Relaxed structures from a DFT study of the reaction MoO2Br2* → MoO2Br* + Br* on Mo(110) precovered with 3.6 C2H5 per nm²

They can include metastable forms and reference structures, such as a clean host or a free molecule. Learned potentials proposed many of the starting structures, and made any amorphous part.

A slab (C8H20Mo64), relaxed in rev-vdW-DF2 with the first 32 atoms held:
92
Lattice="10.9074 0 0 -3.6358 10.2836 0 0 0 25" pbc="T T F"
Mo 0 0 6
Mo 2.727 0 6
Mo 5.454 0 6
Mo 8.181 0 6
Mo -0.909 2.571 6
Mo 1.818 2.571 6
Mo 4.545 2.571 6
Mo 7.272 2.571 6
Mo -1.818 5.142 6
Mo 0.909 5.142 6
Mo 3.636 5.142 6
Mo 6.363 5.142 6
Mo -2.727 7.713 6
Mo 0 7.713 6
Mo 2.727 7.713 6
Mo 5.454 7.713 6
Mo 0.909 1.285 8.226
Mo 3.636 1.285 8.226
Mo 6.363 1.285 8.226
Mo 9.089 1.285 8.226
Mo 0 3.856 8.226
Mo 2.727 3.856 8.226
Mo 5.454 3.856 8.226
Mo 8.181 3.856 8.226
Mo -0.909 6.427 8.226
Mo 1.818 6.427 8.226
Mo 4.545 6.427 8.226
Mo 7.272 6.427 8.226
Mo -1.818 8.998 8.226
Mo 0.909 8.998 8.226
Mo 3.636 8.998 8.226
Mo 6.363 8.998 8.226
Mo 8.191 0.013 10.445
Mo 2.729 0.001 10.466
Mo -0.899 2.562 10.474
Mo 1.809 2.579 10.469
Mo 4.54 2.572 10.478
Mo 7.264 2.572 10.455
Mo -1.812 5.135 10.458
Mo 0.916 5.112 10.45
Mo 3.632 5.139 10.473
Mo 6.359 5.134 10.451
Mo -2.724 7.719 10.46
Mo -0.003 7.72 10.478
Mo 2.732 7.716 10.458
Mo 5.463 7.727 10.458
Mo -3.622 10.266 10.47
Mo 1.823 10.28 10.467
Mo 3.683 1.239 12.581
Mo 0.93 1.307 12.63
Mo 6.347 1.292 12.59
Mo 9.057 1.283 12.589
Mo 8.155 3.868 12.569
Mo -0.87 6.398 12.556
Mo 4.582 6.376 12.588
Mo 7.35 6.431 12.625
Mo 1.789 6.493 12.622
Mo 3.634 8.959 12.641
Mo 6.297 9.048 12.612
Mo 0.028 3.845 12.702
Mo 2.743 3.885 12.673
Mo 5.456 3.851 12.666
Mo -1.848 8.987 12.713
Mo 0.919 8.998 12.658
C 7.524 8.152 14.344
C 2.117 8.17 14.421
C 1.048 2.88 14.485
C 4.429 4.792 14.472
H -0.734 4.281 14.579
H 4.46 5.933 14.608
H 2.171 7.035 14.6
H 7.34 7.055 14.614
H 3.222 8.458 14.577
H 0.972 1.764 14.697
H 3.351 4.591 14.719
H 6.571 8.668 14.694
H -1.256 8.951 14.658
H 2.052 3.142 14.872
C -0.042 3.628 15.239
C -2.226 8.65 15.207
H 6.335 4.474 15.513
C 5.269 4.226 15.635
H 1.19 9.79 15.581
H -0.749 2.955 15.743
H 5.189 3.129 15.676
C 1.414 8.716 15.682
H -2.5 9.543 15.786
H 0.372 4.362 15.947
H -1.858 7.861 15.882
H 0.472 8.18 15.857
H 4.933 4.631 16.608
H 2.045 8.589 16.58
